Relaxed structures from a DFT study of a free-standing (101) film of 4 cation layers cut from polar orthorhombic (Pca21) ZrO2; polar axis c, with 1 × (OH⁻ added on the positive face and H⁺ added on the negative face) per 37 Å² cell

They can include metastable forms, forms that only their symmetry keeps from distorting, and reference structures, such as a clean host or a free molecule. Many lattices were held, and may come from another functional. Learned potentials proposed many of the starting structures, and made any amorphous part.

A film (2 H, 17 O and 8 Zr atoms), relaxed in r2SCAN+rVV10:
27
Lattice="5.0622 0 0 0 7.3253 0 0 0 21.8" pbc="T T F"
H 4.062 1.427 7.019
O 1.798 5.959 7.369
O 4.405 1.04 7.829
O 2.024 2.281 8.107
Zr 1.225 4.303 8.34
Zr 1.254 0.335 8.393
O 4.354 3.912 8.503
O 0.499 6.059 9.513
Zr 3.657 2.268 9.671
O 2.744 0.137 9.892
O 2.252 4.019 10.046
O 0.36 1.345 10.15
Zr 3.787 5.537 10.294
O 4.64 3.9 11.129
Zr 1.383 0.263 11.684
O 2.751 2.017 11.662
O 2.34 5.613 11.936
O 4.623 6.642 11.958
Zr 1.319 3.737 12.189
O 0.442 1.9 12.84
Zr 3.656 1.787 13.514
O 2.363 0.208 13.564
Zr 3.74 5.698 13.572
O 0.377 4.74 13.683
O 2.908 3.65 13.8
O 4.52 0.065 14.725
H 0.425 0.053 14.781

A film (2 H, 17 O and 8 Zr atoms), relaxed in r2SCAN+rVV10:
27
Lattice="5.0622 0 0 0 7.3253 0 0 0 22.6" pbc="T T F"
H 4.699 0.434 6.986
O 0.311 0.36 7.656
O 2.6 5.729 8.939
O 2.304 2.121 9.091
Zr 1.446 0.178 9.242
Zr 1.385 4.062 9.238
O 4.551 3.559 9.383
O 0.407 5.912 10.088
Zr 3.71 2.232 10.738
O 0.38 1.175 10.843
O 2.807 0.156 10.915
O 2.228 3.911 10.981
Zr 3.717 5.533 10.952
O 4.612 3.899 11.974
Zr 1.383 0.241 12.584
O 2.692 2.035 12.638
O 4.662 6.569 12.73
O 2.309 5.611 12.758
Zr 1.276 3.76 13.083
O 0.35 1.883 13.641
Zr 3.742 5.698 14.352
O 2.351 0.192 14.455
Zr 3.624 1.802 14.455
O 0.365 4.72 14.584
O 2.891 3.68 14.693
O 4.534 0.044 15.548
H 0.438 0.016 15.614
